Relaxed structures: CaNb6Sn6

In CaNb6Sn6, one Sn atom in 12 (site 1 of 3) was replaced by Ga, Cd or In. All runs used one cell of 26 atoms, in which the atoms and the lattice relaxed.

Ga substituting for Sn (site 1 of 3) in CaNb6Sn6 (P6/mmm), 1 in 12, relaxed in r2SCAN:
{"group": "P-6m2", "cell": {"a": 5.778, "c": 19.351}, "sites": [["Ca", "1e", "2/3", "1/3", 0], ["Ca", "1f", "2/3", "1/3", 0.5], ["Ga", "1a", 0, 0, 0], ["Nb", "6n", 0.1639, 0.3278, 0.1229], ["Nb", "6n", 0.1669, 0.3339, 0.3739], ["Sn", "1b", 0, 0, 0.5], ["Sn", "1c", "1/3", "2/3", 0], ["Sn", "1d", "1/3", "2/3", 0.5], ["Sn", "2g", 0, 0, 0.2488], ["Sn", "2h", "1/3", "2/3", 0.2482], ["Sn", "2i", "2/3", "1/3", 0.1527], ["Sn", "2i", "2/3", "1/3", 0.3452]]}

Ga substituting for Sn (site 1 of 3) in CaNb6Sn6 (P6/mmm), 1 in 12, relaxed in PBEsol:
{"group": "P-6m2", "cell": {"a": 5.727, "c": 19.118}, "sites": [["Ca", "1e", "2/3", "1/3", 0], ["Ca", "1f", "2/3", "1/3", 0.5], ["Ga", "1a", 0, 0, 0], ["Nb", "6n", 0.1639, 0.3278, 0.1226], ["Nb", "6n", 0.1669, 0.3338, 0.3741], ["Sn", "1b", 0, 0, 0.5], ["Sn", "1c", "1/3", "2/3", 0], ["Sn", "1d", "1/3", "2/3", 0.5], ["Sn", "2g", 0, 0, 0.2489], ["Sn", "2h", "1/3", "2/3", 0.2481], ["Sn", "2i", "2/3", "1/3", 0.1557], ["Sn", "2i", "2/3", "1/3", 0.3421]]}

Ga substituting for Sn (site 1 of 3) in CaNb6Sn6 (P6/mmm), 1 in 12, relaxed in HSE06:
{"group": "P-6m2", "cell": {"a": 5.752, "c": 19.301}, "sites": [["Ca", "1e", "2/3", "1/3", 0], ["Ca", "1f", "2/3", "1/3", 0.5], ["Ga", "1a", 0, 0, 0], ["Nb", "6n", 0.164, 0.3281, 0.1233], ["Nb", "6n", 0.167, 0.334, 0.3739], ["Sn", "1b", 0, 0, 0.5], ["Sn", "1c", "1/3", "2/3", 0], ["Sn", "1d", "1/3", "2/3", 0.5], ["Sn", "2g", 0, 0, 0.249], ["Sn", "2h", "1/3", "2/3", 0.2484], ["Sn", "2i", "2/3", "1/3", 0.1523], ["Sn", "2i", "2/3", "1/3", 0.3455]]}

Cd substituting for Sn (site 1 of 3) in CaNb6Sn6 (P6/mmm), 1 in 12, relaxed in r2SCAN:
{"group": "P-6m2", "cell": {"a": 5.775, "c": 19.63}, "sites": [["Ca", "1e", "2/3", "1/3", 0], ["Ca", "1f", "2/3", "1/3", 0.5], ["Cd", "1a", 0, 0, 0], ["Nb", "6n", 0.1667, 0.3334, 0.3753], ["Nb", "6n", 0.1671, 0.3342, 0.1279], ["Sn", "1b", 0, 0, 0.5], ["Sn", "1c", "1/3", "2/3", 0], ["Sn", "1d", "1/3", "2/3", 0.5], ["Sn", "2g", 0, 0, 0.2514], ["Sn", "2h", "1/3", "2/3", 0.2514], ["Sn", "2i", "2/3", "1/3", 0.1519], ["Sn", "2i", "2/3", "1/3", 0.3483]]}

Cd substituting for Sn (site 1 of 3) in CaNb6Sn6 (P6/mmm), 1 in 12, relaxed in PBEsol:
{"group": "P-6m2", "cell": {"a": 5.723, "c": 19.391}, "sites": [["Ca", "1e", "2/3", "1/3", 0], ["Ca", "1f", "2/3", "1/3", 0.5], ["Cd", "1a", 0, 0, 0], ["Nb", "6n", 0.1668, 0.3335, 0.3754], ["Nb", "6n", 0.1668, 0.3335, 0.1273], ["Sn", "1b", 0, 0, 0.5], ["Sn", "1c", "1/3", "2/3", 0], ["Sn", "1d", "1/3", "2/3", 0.5], ["Sn", "2g", 0, 0, 0.2512], ["Sn", "2h", "1/3", "2/3", 0.2512], ["Sn", "2i", "2/3", "1/3", 0.1545], ["Sn", "2i", "2/3", "1/3", 0.3456]]}

Cd substituting for Sn (site 1 of 3) in CaNb6Sn6 (P6/mmm), 1 in 12, relaxed in HSE06:
{"group": "P-6m2", "cell": {"a": 5.751, "c": 19.576}, "sites": [["Ca", "1e", "2/3", "1/3", 0], ["Ca", "1f", "2/3", "1/3", 0.5], ["Cd", "1a", 0, 0, 0], ["Nb", "6n", 0.1666, 0.3333, 0.3755], ["Nb", "6n", 0.1676, 0.3353, 0.1283], ["Sn", "1b", 0, 0, 0.5], ["Sn", "1c", "1/3", "2/3", 0], ["Sn", "1d", "1/3", "2/3", 0.5], ["Sn", "2g", 0, 0, 0.2516], ["Sn", "2h", "1/3", "2/3", 0.2517], ["Sn", "2i", "2/3", "1/3", 0.1521], ["Sn", "2i", "2/3", "1/3", 0.3483]]}

In substituting for Sn (site 1 of 3) in CaNb6Sn6 (P6/mmm), 1 in 12, relaxed in r2SCAN:
{"group": "P-6m2", "cell": {"a": 5.785, "c": 19.541}, "sites": [["Ca", "1e", "2/3", "1/3", 0], ["Ca", "1f", "2/3", "1/3", 0.5], ["In", "1a", 0, 0, 0], ["Nb", "6n", 0.1665, 0.333, 0.1267], ["Nb", "6n", 0.1667, 0.3334, 0.375], ["Sn", "1b", 0, 0, 0.5], ["Sn", "1c", "1/3", "2/3", 0], ["Sn", "1d", "1/3", "2/3", 0.5], ["Sn", "2g", 0, 0, 0.2508], ["Sn", "2h", "1/3", "2/3", 0.2508], ["Sn", "2i", "2/3", "1/3", 0.1526], ["Sn", "2i", "2/3", "1/3", 0.3472]]}

In substituting for Sn (site 1 of 3) in CaNb6Sn6 (P6/mmm), 1 in 12, relaxed in PBEsol:
{"group": "P-6m2", "cell": {"a": 5.734, "c": 19.31}, "sites": [["Ca", "1e", "2/3", "1/3", 0], ["Ca", "1f", "2/3", "1/3", 0.5], ["In", "1a", 0, 0, 0], ["Nb", "6n", 0.1664, 0.3329, 0.1263], ["Nb", "6n", 0.1667, 0.3334, 0.3751], ["Sn", "1b", 0, 0, 0.5], ["Sn", "1c", "1/3", "2/3", 0], ["Sn", "1d", "1/3", "2/3", 0.5], ["Sn", "2g", 0, 0, 0.2508], ["Sn", "2h", "1/3", "2/3", 0.2507], ["Sn", "2i", "2/3", "1/3", 0.1551], ["Sn", "2i", "2/3", "1/3", 0.3447]]}

In substituting for Sn (site 1 of 3) in CaNb6Sn6 (P6/mmm), 1 in 12, relaxed in HSE06:
{"group": "P-6m2", "cell": {"a": 5.758, "c": 19.49}, "sites": [["Ca", "1e", "2/3", "1/3", 0], ["Ca", "1f", "2/3", "1/3", 0.5], ["In", "1a", 0, 0, 0], ["Nb", "6n", 0.1667, 0.3334, 0.1269], ["Nb", "6n", 0.1667, 0.3335, 0.375], ["Sn", "1b", 0, 0, 0.5], ["Sn", "1c", "1/3", "2/3", 0], ["Sn", "1d", "1/3", "2/3", 0.5], ["Sn", "2g", 0, 0, 0.2509], ["Sn", "2h", "1/3", "2/3", 0.2509], ["Sn", "2i", "2/3", "1/3", 0.1523], ["Sn", "2i", "2/3", "1/3", 0.3475]]}
